Relaxed structures: I4/mmm In(001) on Pmn21 Cu2CdSiSe4(010)

10 cells of In(001) on 2 of Cu2CdSiSe4(010), with [100] along [001]; the film is strained by −0.9% and −3.4% in the plane and +4.7% along its normal. The learned potential PET-MAD placed the film on the substrate, for up to three pairs of terminations. DFT then relaxed up to 6 Å on each side of the interface, with the rest of the substrate held and the rest of the film rigid, and the same atoms of each slab alone.

The strained slab of I4/mmm In(001) alone (In50), relaxed in r2SCAN+rVV10:
50
Lattice="6.5564 0 0 0 15.9779 0 0 0 23.04" pbc="T T F"
In 0.651 3.178 6.669
In 3.932 3.182 6.661
In 0.653 6.372 6.666
In 3.932 6.373 6.671
In 0.653 9.566 6.666
In 3.931 9.564 6.671
In 0.654 12.76 6.667
In 3.936 12.756 6.66
In 0.624 15.958 6.67
In 3.9 15.958 6.676
In 2.278 1.58 9.101
In 5.556 1.583 9.104
In 2.29 4.774 9.101
In 5.568 4.774 9.105
In 2.284 7.97 9.104
In 5.565 7.971 9.105
In 2.291 11.167 9.101
In 5.569 11.167 9.103
In 2.28 14.361 9.099
In 5.558 14.357 9.103
In 0.665 0.023 11.52
In 3.944 0.023 11.52
In 0.665 3.219 11.52
In 3.944 3.219 11.52
In 0.665 6.414 11.52
In 3.944 6.414 11.52
In 0.665 9.61 11.52
In 3.944 9.61 11.52
In 0.665 12.806 11.52
In 3.944 12.806 11.52
In 2.304 1.612 13.947
In 5.582 1.612 13.947
In 2.304 4.808 13.947
In 5.582 4.808 13.947
In 2.304 8.004 13.947
In 5.582 8.004 13.947
In 2.304 11.199 13.947
In 5.582 11.199 13.947
In 2.304 14.395 13.947
In 5.582 14.395 13.947
In 0.665 0.018 16.38
In 3.943 0.018 16.38
In 0.665 3.214 16.38
In 3.943 3.214 16.38
In 0.665 6.41 16.38
In 3.943 6.41 16.38
In 0.665 9.605 16.38
In 3.943 9.605 16.38
In 0.665 12.801 16.38
In 3.943 12.801 16.38
